Relaxed point defects in Mg2GeO4 (Imma)

Each is one defect in a periodic cell, named by the atoms that it adds and removes. Nearby atoms may have rearranged, and its site needn't be the most stable one. Unless it was free, the lattice is the bulk crystal's, which may come from another functional.

Ge in place of one Mg atom (Ge13Mg23O48, charge +2), loosely relaxed in r2SCAN:
84
Lattice="8.8362 2.9353 4.1777 8.8362 -2.9353 -4.1777 0 5.8706 -8.3555" pbc="T T T"
O 8.947 3.093 -10.614
Mg 7.333 4.399 -10.422
Mg 8.823 1.445 -9.499
O 10.39 4.403 -8.502
O 10.47 1.488 -8.367
Ge 5.89 2.928 -8.354
O 4.579 4.402 -8.374
O 7.198 4.406 -8.365
O 13.026 4.401 -8.409
O 7.203 1.467 -8.35
Ge 11.777 2.904 -8.344
Mg 2.951 4.381 -7.222
Mg 8.79 4.401 -7.166
Mg 14.688 4.394 -7.197
O 5.897 2.846 -6.499
O 11.753 2.878 -6.513
O 11.76 5.927 -6.51
O 5.872 5.954 -6.494
Mg 7.363 1.46 -6.27
Mg 10.308 1.467 -6.269
Mg 13.253 1.473 -6.268
Mg 13.259 7.33 -6.27
O 2.828 6.03 -6.102
O 8.863 0.056 -6.025
O 8.833 2.836 -6.021
O 2.944 2.857 -6.039
O 14.713 2.851 -6.041
O 14.739 5.948 -6.046
O 8.826 5.969 -6.023
Mg 5.904 4.394 -5.348
Mg 11.785 4.4 -5.314
Ge 8.839 0.027 -4.194
O 10.145 1.444 -4.172
O 4.254 1.467 -4.19
O 13.41 1.467 -4.188
Ge 2.94 2.925 -4.19
Ge 8.839 2.942 -4.171
Ge 14.726 2.933 -4.181
O 4.237 4.446 -4.216
O 7.526 4.401 -4.171
O 10.145 4.403 -4.168
O 13.42 4.405 -4.17
Ge 8.835 5.86 -4.172
O 10.137 7.361 -4.175
Ge 8.832 8.78 -4.193
O 7.587 -1.467 -4.13
O 7.543 1.421 -4.145
O 7.53 7.385 -4.148
O 10.228 -1.467 -4.042
Mg 5.875 1.474 -3.013
Mg 11.791 1.486 -3.039
O 8.95 -0.16 -2.257
O 2.953 -0.1 -2.338
O 14.713 -0.08 -2.316
O 2.946 3.033 -2.34
O 8.835 3.013 -2.322
O 14.738 3.019 -2.321
O 8.833 5.792 -2.325
Ge 10.306 -1.469 -2.095
Mg 7.354 4.405 -2.09
Mg 10.308 4.402 -2.091
Mg 13.26 4.4 -2.093
O 11.666 -0.162 -1.921
O 5.907 -0.085 -1.867
O 5.882 3.022 -1.862
O 11.782 3.011 -1.858
Mg 2.991 1.468 -1.196
Mg 14.764 1.475 -1.166
Mg 8.826 1.489 -1.139
Ge 5.889 -0.001 -0.003
Ge 11.785 0.029 0.013
O 10.477 1.444 -0.009
O 13.088 1.421 -0.036
O 4.582 1.464 0.004
O 7.198 1.467 0.013
Ge 5.889 2.942 -0.007
Ge 11.782 2.944 -0.011
O 7.196 4.399 -0.013
O 10.47 4.4 -0.014
Mg 8.83 4.404 1.133
Mg 4.446 1.469 2.06
Mg 7.356 1.474 2.086
Mg 10.308 1.467 2.086
O 8.855 2.876 2.329

Mg in place of one Ge atom (Ge25Mg53O104, charge -2), loosely relaxed in r2SCAN:
182
Lattice="-8.8362 8.8059 4.1777 -11.7816 -5.8706 0 2.9454 2.9353 12.5332" pbc="T T T"
Ge -5.891 -2.935 0
Mg 0 0 0
Mg -8.869 -1.498 1.155
O -11.781 -2.964 1.878
O -5.897 0.085 1.86
O -5.895 2.851 1.86
Mg -10.339 -4.415 2.072
Mg -10.309 1.468 2.089
Mg -7.368 1.458 2.091
Mg -4.415 1.469 2.087
Mg -1.443 1.459 2.069
O -8.824 -3.024 2.345
O -8.838 0.063 2.317
O -2.969 0.08 2.323
O -8.835 2.823 2.311
O -2.959 2.853 2.337
Mg -5.893 -1.469 3.014
Mg -11.781 -1.44 3.023
Mg -5.919 4.419 3.021
O -10.222 7.178 4.144
O -7.452 7.179 4.146
O -10.122 -4.396 4.196
Ge -8.831 -2.945 4.19
O -13.422 -1.455 4.191
O -10.143 -1.468 4.198
O -7.519 -1.47 4.198
O -4.268 -1.472 4.193
Ge -14.733 0.004 4.176
Ge -8.836 -0.005 4.178
Ge -2.945 0.002 4.17
O -10.148 1.447 4.171
O -7.526 1.444 4.17
O -16.029 1.475 4.176
O -13.413 1.473 4.171
O -4.273 1.468 4.177
O -1.663 1.481 4.192
Ge -14.727 2.94 4.176
Ge -8.836 2.933 4.18
Ge -2.955 2.937 4.179
O -10.142 4.341 4.197
O -7.528 4.339 4.196
O -16.029 4.403 4.178
O -13.409 4.408 4.181
O -4.267 4.414 4.188
Ge -8.836 5.91 4.177
Mg -17.705 1.457 5.333
Mg -11.776 1.476 5.336
Mg -5.902 1.474 5.34
Mg -0.002 1.463 5.313
Mg -11.749 7.327 5.332
O -14.727 -0.079 6.037
O -8.834 -0.092 6.042
O -2.952 -0.088 6.032
O -14.72 3.026 6.035
O -2.958 3.032 6.039
O -14.731 5.783 6.037
O -8.826 -2.85 6.051
O -8.835 2.996 6.051
O -8.836 5.759 6.058
O -8.837 8.939 6.184
Mg -13.257 -1.465 6.262
Mg -10.31 -1.471 6.268
Mg -7.359 -1.466 6.273
Mg -4.418 -1.468 6.267
Mg -16.208 4.401 6.265
Mg -13.255 4.406 6.265
Mg -10.304 4.401 6.26
Mg -7.368 4.403 6.261
Mg -4.421 4.411 6.268
O -11.79 -2.852 6.487
O -11.786 -0.08 6.489
O -5.886 -0.08 6.496
O -17.649 3.01 6.509
O -11.787 3.022 6.499
O -5.886 3.023 6.501
O -11.794 5.779 6.507
O -5.88 5.783 6.512
Mg -14.736 1.474 7.19
Mg -8.836 1.456 7.205
Mg -2.949 1.47 7.181
Mg -8.835 7.354 7.177
O -10.482 -1.457 8.335
O -7.189 -1.456 8.343
Ge -11.784 -0.001 8.349
O -1.321 4.408 8.333
Ge -5.887 -0.001 8.356
O -16.351 1.463 8.378
O -13.1 1.47 8.356
O -10.478 1.471 8.357
O -7.195 1.472 8.361
O -4.573 1.472 8.36
O -1.328 1.474 8.351
Ge -17.674 2.936 8.359
Ge -11.784 2.935 8.354
Ge -5.888 2.936 8.357
Ge 0.002 2.935 8.353
O -16.345 4.397 8.36
O -13.099 4.399 8.352
O -10.477 4.399 8.351
O -7.195 4.399 8.354
O -4.572 4.401 8.355
Ge -11.785 5.871 8.355
Ge -5.888 5.871 8.362
O -10.484 7.327 8.368
O -7.19 7.327 8.377
Mg -8.837 -1.484 9.534
Mg -14.723 4.401 9.53
Mg -8.837 4.415 9.506
Mg -2.936 4.396 9.521
O -11.792 0.087 10.199
O -5.878 0.091 10.205
O -11.786 2.848 10.21
O -5.885 2.849 10.212
O -0.023 2.861 10.202
O -11.786 5.95 10.215
O -5.887 5.951 10.222
O -5.883 8.722 10.224
Mg -13.252 1.459 10.443
Mg -4.418 1.465 10.446
Mg -1.465 1.47 10.446
Mg -10.313 7.337 10.438
Mg -7.363 7.341 10.443
Mg -4.415 7.335 10.45
O -8.835 -3.068 10.527
Mg -10.304 1.468 10.451
Mg -7.369 1.469 10.451
O -8.836 0.112 10.653
O -2.942 0.088 10.674
O -14.715 2.838 10.672
O -2.952 2.844 10.676
O -8.837 2.875 10.66
O -2.945 5.949 10.674
O -14.72 5.959 10.679
O -8.838 5.962 10.669
O -8.846 8.72 10.661
Mg -5.923 -1.457 11.379
Mg -17.671 4.407 11.398
Mg -11.77 4.397 11.371
Mg -5.896 4.394 11.375
Mg 0.033 4.414 11.379
Ge -8.836 -0.039 12.534
O -13.405 1.456 12.523
O -10.145 1.531 12.515
O -7.53 1.53 12.514
O -4.264 1.462 12.53
O -1.643 1.468 12.533
Ge -14.717 2.934 12.532
Ge -8.836 2.937 12.531
Ge -2.945 2.93 12.535
O -16.009 4.389 12.519
O -13.399 4.403 12.534
O -10.146 4.426 12.541
O -7.524 4.424 12.54
O -4.26 4.397 12.54
O -1.643 4.396 12.535
Ge -14.727 5.869 12.541
Ge -8.836 5.876 12.533
Ge -2.94 5.866 12.535
O -13.404 7.343 12.519
O -10.154 7.341 12.514
O -7.529 7.339 12.513
O -4.25 7.325 12.52
Ge -8.842 8.815 12.521
O -7.551 10.267 12.515
O -10.22 -1.308 12.565
O -7.451 -1.307 12.567
Mg -11.754 1.452 13.691
Mg -11.779 7.339 13.697
Mg -5.892 7.311 13.688
O -14.714 3.017 14.374
O -8.837 3.048 14.4
O -14.703 5.79 14.388
O -8.834 5.807 14.394
O -8.848 8.894 14.366
Mg -16.23 4.412 14.642
Mg -13.257 4.401 14.625
Mg -10.304 4.413 14.62
Mg -7.333 10.286 14.639
O -5.891 8.834 14.834
O -11.778 3.02 14.851
O -11.776 5.785 14.851
Mg -8.803 7.368 15.556
